Relaxed structures from a DFT study of AlMe3 adsorbed on bare WC(0001), ending in W

They can include metastable forms and reference structures, such as a clean host or a free molecule. Learned potentials proposed many of the starting structures, and made any amorphous part.

A slab (AlC39H9W48), relaxed in r2SCAN+rVV10 with the first 36 atoms held:
97
Lattice="10.0706 0 0 -5.0353 8.7213 0 0 0 29" pbc="T T F"
W 0 0 5
W 5.035 0 5
W 2.518 1.454 5
W 7.553 1.454 5
W 0 2.907 5
W 5.035 2.907 5
W -2.518 4.361 5
W 2.518 4.361 5
W 0 5.814 5
W 5.035 5.814 5
W -2.518 7.268 5
W 2.518 7.268 5
C 1.679 0 6.416
C 6.714 0 6.416
C -0.839 1.454 6.416
C 4.196 1.454 6.416
C 1.679 2.907 6.416
C 6.714 2.907 6.416
C -0.839 4.361 6.416
C 4.196 4.361 6.416
C -3.357 5.814 6.416
C 1.679 5.814 6.416
C -0.839 7.268 6.416
C 4.196 7.268 6.416
W 0 0 7.833
W 5.035 0 7.833
W 2.518 1.454 7.833
W 7.553 1.454 7.833
W 0 2.907 7.833
W 5.035 2.907 7.833
W -2.518 4.361 7.833
W 2.518 4.361 7.833
W 0 5.814 7.833
W 5.035 5.814 7.833
W -2.518 7.268 7.833
W 2.518 7.268 7.833
C 1.678 0.001 9.253
C 6.715 0.004 9.261
C 4.199 1.454 9.257
C 9.228 1.455 9.257
C 1.677 2.907 9.253
C 6.716 2.906 9.262
C -0.841 4.361 9.259
C 4.197 4.36 9.254
C -3.354 5.812 9.255
C 1.679 5.816 9.254
C -0.838 7.268 9.255
C 4.195 7.268 9.254
W 5.039 0.002 10.673
W 10.068 0 10.664
W 2.518 1.453 10.663
W 7.554 1.455 10.683
W -0.003 2.907 10.669
W 5.038 2.907 10.674
W 2.515 4.362 10.663
W 7.553 4.358 10.68
W 0 5.815 10.668
W 5.036 5.815 10.663
W -2.516 7.266 10.665
W 2.518 7.271 10.671
C 6.72 0.01 12.133
C 4.193 1.448 12.108
C 9.227 1.451 12.11
C 1.677 2.908 12.098
C 6.721 2.889 12.142
C -0.843 4.363 12.118
C 4.186 4.377 12.089
C -3.355 5.814 12.11
C 1.681 5.812 12.104
C -0.848 7.255 12.097
C 4.195 7.262 12.101
C -3.357 8.719 12.098
W 2.505 1.459 13.448
W 2.534 4.358 13.449
W -5.022 8.716 13.439
W 7.589 1.427 13.549
W 0.02 2.89 13.462
W 5.005 2.927 13.454
W 7.533 4.374 13.489
W 0.01 5.839 13.471
W 5.038 5.813 13.45
W 2.518 7.241 13.456
W -2.52 7.28 13.453
W -0.025 8.703 13.459
C -0.822 4.377 15.072
H -0.301 3.481 15.521
H -0.284 5.248 15.542
H -1.824 4.394 15.579
H 8.849 1.115 15.719
Al 5.981 1.608 15.656
C 7.888 1.294 16.202
H 7.698 0.399 16.807
H 8.033 2.152 16.872
H 4.124 2.647 17.073
C 4.875 1.873 17.245
H 4.33 0.946 17.453
H 5.459 2.135 18.131

The free adsorbate (AlC3H9), relaxed in r2SCAN+rVV10:
13
AlC3H9
Al 0 0.001 0.058
C -1.954 0.001 0.019
H -2.391 -0.872 0.511
H -2.306 -0.026 -1.019
H -2.392 0.895 0.467
C 0.978 1.693 0.024
H 0.426 2.515 0.486
H 1.166 1.995 -1.013
H 1.956 1.63 0.506
C 0.977 -1.692 0.015
H 1.97 -1.625 0.464
H 0.439 -2.508 0.504
H 1.13 -2.007 -1.024

A slab (AlC39H9W48), relaxed in rev-vdW-DF2 with the first 36 atoms held:
97
Lattice="10.1008 0 0 -5.0504 8.7475 0 0 0 29.087" pbc="T T F"
W 0 0 5.015
W 5.05 0 5.015
W 2.526 1.458 5.015
W 7.576 1.458 5.015
W 0 2.916 5.015
W 5.05 2.916 5.015
W -2.526 4.374 5.015
W 2.526 4.374 5.015
W 0 5.831 5.015
W 5.05 5.831 5.015
W -2.526 7.29 5.015
W 2.526 7.29 5.015
C 1.684 0 6.435
C 6.734 0 6.435
C -0.842 1.458 6.435
C 4.209 1.458 6.435
C 1.684 2.916 6.435
C 6.734 2.916 6.435
C -0.841 4.374 6.435
C 4.209 4.374 6.435
C -3.367 5.831 6.435
C 1.684 5.831 6.435
C -0.842 7.29 6.435
C 4.209 7.29 6.435
W 0 0 7.857
W 5.05 0 7.857
W 2.526 1.458 7.857
W 7.576 1.458 7.857
W 0 2.916 7.857
W 5.05 2.916 7.857
W -2.526 4.374 7.857
W 2.526 4.374 7.857
W 0 5.831 7.857
W 5.05 5.831 7.857
W -2.526 7.29 7.857
W 2.526 7.29 7.857
C 6.734 0.001 9.278
C -0.841 1.458 9.278
C 4.209 1.459 9.278
C 1.684 2.917 9.278
C 6.735 2.92 9.281
C -0.846 4.376 9.281
C 4.212 4.377 9.281
C -3.367 5.832 9.289
C 1.684 5.832 9.278
C -0.846 7.289 9.281
C 4.212 7.287 9.281
C -3.365 8.744 9.281
W 2.526 1.455 10.698
W 7.576 1.462 10.698
W -0.003 2.918 10.698
W 5.053 2.92 10.702
W -2.527 4.378 10.716
W 2.528 4.376 10.698
W -0.005 5.832 10.702
W 5.055 5.832 10.716
W -2.528 7.286 10.716
W 2.528 7.288 10.698
W -5.047 8.744 10.702
W -0.003 8.747 10.698
C 4.208 1.457 12.128
C 9.258 1.456 12.129
C 1.682 2.914 12.124
C 6.736 2.922 12.142
C -0.85 4.373 12.142
C 4.213 4.379 12.142
C 1.682 5.83 12.129
C -0.85 7.287 12.143
C 4.212 7.282 12.142
C -3.365 8.739 12.143
C 1.682 8.746 12.124
C 6.733 5.83 12.2
W -0.013 0.022 13.488
W 5.066 0.003 13.485
W 7.568 1.443 13.485
W 2.52 1.473 13.485
W 0.016 2.913 13.485
W 5.038 2.894 13.488
W 2.516 4.359 13.485
W 0.025 5.831 13.488
W 2.515 7.302 13.485
W -2.502 4.332 13.568
W 5.003 5.832 13.568
W -2.502 7.329 13.568
H 8.156 3.362 15.509
H 3.884 5.829 15.509
H -1.94 8.302 15.501
Al 6.733 5.83 15.682
C 7.705 4.145 16.178
C 4.787 5.83 16.177
C -2.393 7.518 16.168
H 6.988 3.571 16.789
H -1.54 4.475 16.789
H 4.649 4.923 16.789
H 4.644 6.736 16.788
H -1.538 7.184 16.779
H -3.108 8.091 16.78

A slab (AlC39H9W48), relaxed in vdW-DF2 with the first 36 atoms held:
97
Lattice="10.3133 0 0 -5.1566 8.9315 0 0 0 29.6989" pbc="T T F"
W 0 0 5.12
W 5.156 0 5.12
W 2.579 1.489 5.12
W 7.735 1.489 5.12
W 0 2.977 5.12
W 5.156 2.977 5.12
W -2.579 4.466 5.12
W 2.579 4.466 5.12
W 0 5.954 5.12
W 5.156 5.954 5.12
W -2.579 7.443 5.12
W 2.579 7.443 5.12
C 1.719 0 6.571
C 6.876 0 6.571
C -0.859 1.489 6.571
C 4.297 1.489 6.571
C 1.719 2.977 6.571
C 6.876 2.977 6.571
C -0.859 4.466 6.571
C 4.297 4.466 6.571
C -3.438 5.954 6.571
C 1.72 5.954 6.571
C -0.859 7.443 6.571
C 4.297 7.443 6.571
W 0 0 8.022
W 5.156 0 8.022
W 2.579 1.489 8.022
W 7.735 1.489 8.022
W 0 2.977 8.022
W 5.156 2.977 8.022
W -2.579 4.466 8.022
W 2.579 4.466 8.022
W 0 5.954 8.022
W 5.156 5.954 8.022
W -2.579 7.443 8.022
W 2.579 7.443 8.022
C 6.876 0.001 9.47
C -0.859 1.489 9.47
C 4.298 1.49 9.47
C 1.719 2.978 9.47
C 6.877 2.982 9.474
C -0.863 4.468 9.474
C 4.3 4.469 9.474
C -3.438 5.955 9.483
C 1.719 5.955 9.47
C -0.863 7.443 9.474
C 4.301 7.441 9.474
C -3.436 8.928 9.474
W 5.154 -0.001 10.918
W 2.579 1.486 10.918
W 7.736 1.492 10.918
W -0.003 2.978 10.918
W 5.159 2.982 10.921
W -2.58 4.47 10.938
W 2.581 4.468 10.918
W -0.005 5.955 10.922
W 5.161 5.955 10.938
W -2.58 7.44 10.938
W 2.581 7.441 10.918
W -5.154 8.927 10.922
C 4.297 1.488 12.376
C 9.452 1.486 12.376
C 1.718 2.975 12.373
C 6.877 2.982 12.39
C -0.867 4.465 12.39
C 4.301 4.47 12.39
C 1.717 5.952 12.376
C 6.875 5.953 12.449
C -0.867 7.44 12.391
C 4.3 7.436 12.39
C -3.436 8.923 12.392
C 1.717 8.929 12.373
W -0.014 0.022 13.764
W 5.17 0.001 13.761
W 2.573 1.501 13.761
W 7.728 1.476 13.762
W 0.013 2.975 13.761
W 5.144 2.955 13.764
W -2.557 4.429 13.839
W 2.571 4.453 13.762
W 0.026 5.954 13.764
W 5.114 5.955 13.839
W -2.558 7.478 13.841
W 2.57 7.454 13.761
H -2.012 8.422 16.045
H 8.299 3.486 16.071
Al 6.872 5.949 16.06
H 4.026 5.953 16.07
C 7.844 4.274 16.681
C 4.936 5.954 16.681
C -2.467 7.634 16.658
H 7.107 3.754 17.304
H -1.65 4.652 17.303
H 4.854 5.056 17.304
H 4.852 6.852 17.302
H -1.646 7.259 17.279
H -3.202 8.158 17.279

A slab (AlC39H9W48), relaxed in rev-vdW-DF2 with the first 36 atoms held:
97
Lattice="10.1008 0 0 -5.0504 8.7475 0 0 0 29.087" pbc="T T F"
W 0 0 5.015
W 5.05 0 5.015
W 2.526 1.458 5.015
W 7.576 1.458 5.015
W 0 2.916 5.015
W 5.05 2.916 5.015
W -2.526 4.374 5.015
W 2.526 4.374 5.015
W 0 5.831 5.015
W 5.05 5.831 5.015
W -2.526 7.29 5.015
W 2.526 7.29 5.015
C 1.684 0 6.435
C 6.734 0 6.435
C -0.842 1.458 6.435
C 4.209 1.458 6.435
C 1.684 2.916 6.435
C 6.734 2.916 6.435
C -0.841 4.374 6.435
C 4.209 4.374 6.435
C -3.367 5.831 6.435
C 1.684 5.831 6.435
C -0.842 7.29 6.435
C 4.209 7.29 6.435
W 0 0 7.857
W 5.05 0 7.857
W 2.526 1.458 7.857
W 7.576 1.458 7.857
W 0 2.916 7.857
W 5.05 2.916 7.857
W -2.526 4.374 7.857
W 2.526 4.374 7.857
W 0 5.831 7.857
W 5.05 5.831 7.857
W -2.526 7.29 7.857
W 2.526 7.29 7.857
C 1.683 0.001 9.281
C 6.735 0.003 9.288
C 4.211 1.458 9.284
C 9.256 1.459 9.284
C 1.681 2.916 9.28
C 6.736 2.915 9.289
C -0.844 4.374 9.286
C 4.21 4.373 9.281
C -3.364 5.83 9.283
C 1.684 5.833 9.281
C -0.84 7.29 9.282
C 4.207 7.29 9.281
W 5.054 0.002 10.707
W 10.099 0.001 10.698
W 2.526 1.458 10.697
W 7.577 1.459 10.716
W -0.003 2.916 10.702
W 5.054 2.916 10.707
W 2.522 4.375 10.696
W 7.575 4.371 10.713
W 0 5.832 10.7
W 5.052 5.833 10.697
W -2.523 7.287 10.699
W 2.526 7.293 10.704
C 4.205 1.452 12.145
C 9.253 1.456 12.147
C 1.681 2.918 12.134
C 4.2 4.391 12.125
C -3.364 5.832 12.146
C 1.685 5.829 12.139
C -0.85 7.277 12.134
C 4.208 7.284 12.138
C -3.367 8.745 12.134
C 6.74 0.01 12.169
C 6.742 2.897 12.178
C -0.845 4.376 12.154
W 2.513 1.464 13.488
W 0.02 2.901 13.504
W 5.021 2.936 13.494
W 2.542 4.372 13.489
W 7.558 4.386 13.531
W 5.055 5.83 13.49
W 0.011 5.857 13.511
W -2.526 7.303 13.493
W 2.526 7.263 13.494
W -5.036 8.743 13.479
W -0.023 8.729 13.501
W 7.609 1.431 13.588
C -0.823 4.391 15.112
H -0.297 3.489 15.567
H -1.834 4.411 15.624
H -0.28 5.272 15.583
H 8.862 1.055 15.742
Al 5.994 1.647 15.702
C 7.907 1.269 16.242
H 7.693 0.369 16.848
H 8.095 2.123 16.918
H 4.088 2.65 17.116
C 4.915 1.953 17.317
H 4.465 0.994 17.629
H 5.517 2.34 18.154

A slab (AlC39H9W48), relaxed in vdW-DF2 with the first 36 atoms held:
97
Lattice="10.3133 0 0 -5.1566 8.9315 0 0 0 29.6989" pbc="T T F"
W 0 0 5.12
W 5.156 0 5.12
W 2.579 1.489 5.12
W 7.735 1.489 5.12
W 0 2.977 5.12
W 5.156 2.977 5.12
W -2.579 4.466 5.12
W 2.579 4.466 5.12
W 0 5.954 5.12
W 5.156 5.954 5.12
W -2.579 7.443 5.12
W 2.579 7.443 5.12
C 1.719 0 6.571
C 6.876 0 6.571
C -0.859 1.489 6.571
C 4.297 1.489 6.571
C 1.719 2.977 6.571
C 6.876 2.977 6.571
C -0.859 4.466 6.571
C 4.297 4.466 6.571
C -3.438 5.954 6.571
C 1.72 5.954 6.571
C -0.859 7.443 6.571
C 4.297 7.443 6.571
W 0 0 8.022
W 5.156 0 8.022
W 2.579 1.489 8.022
W 7.735 1.489 8.022
W 0 2.977 8.022
W 5.156 2.977 8.022
W -2.579 4.466 8.022
W 2.579 4.466 8.022
W 0 5.954 8.022
W 5.156 5.954 8.022
W -2.579 7.443 8.022
W 2.579 7.443 8.022
C 1.719 0 9.474
C 6.877 0.004 9.48
C 4.299 1.489 9.478
C 9.451 1.49 9.477
C 1.716 2.977 9.474
C 6.877 2.978 9.483
C -0.861 4.467 9.481
C 4.298 4.465 9.475
C -3.435 5.952 9.476
C 1.718 5.955 9.475
C -0.858 7.444 9.476
C 4.297 7.443 9.473
W 0 -0.001 10.915
W 5.16 0.002 10.926
W 2.578 1.488 10.917
W 7.736 1.492 10.934
W -0.002 2.978 10.924
W 5.158 2.978 10.927
W -2.578 4.464 10.934
W 2.574 4.466 10.916
W 0 5.956 10.923
W 5.157 5.954 10.916
W -2.575 7.44 10.919
W 2.579 7.446 10.92
C 6.878 0.001 12.408
C -0.856 1.486 12.391
C 4.293 1.481 12.398
C 1.712 2.977 12.387
C 6.878 2.971 12.425
C -0.862 4.469 12.411
C 4.288 4.477 12.376
C -3.435 5.953 12.397
C 1.718 5.952 12.39
C -0.862 7.435 12.39
C 4.298 7.437 12.385
C -3.439 8.928 12.383
W 2.562 1.492 13.761
W 7.754 1.456 13.824
W 0.016 2.954 13.788
W 5.13 2.99 13.781
W 2.599 4.463 13.762
W 7.717 4.484 13.811
W 0.014 5.985 13.791
W 5.162 5.955 13.765
W 2.582 7.417 13.765
W -2.582 7.461 13.767
W -5.153 8.93 13.757
W -0.015 8.918 13.784
C -0.837 4.486 15.498
H -0.325 3.593 15.935
H -0.293 5.356 15.941
H -1.832 4.513 15.996
Al 6.207 1.844 16.098
H 8.837 0.985 16.426
C 7.942 1.287 16.966
H 4.107 3.082 17.091
C 4.893 2.43 17.473
H 7.642 0.429 17.582
H 8.214 2.116 17.631
H 4.408 1.534 17.88
H 5.407 2.942 18.294
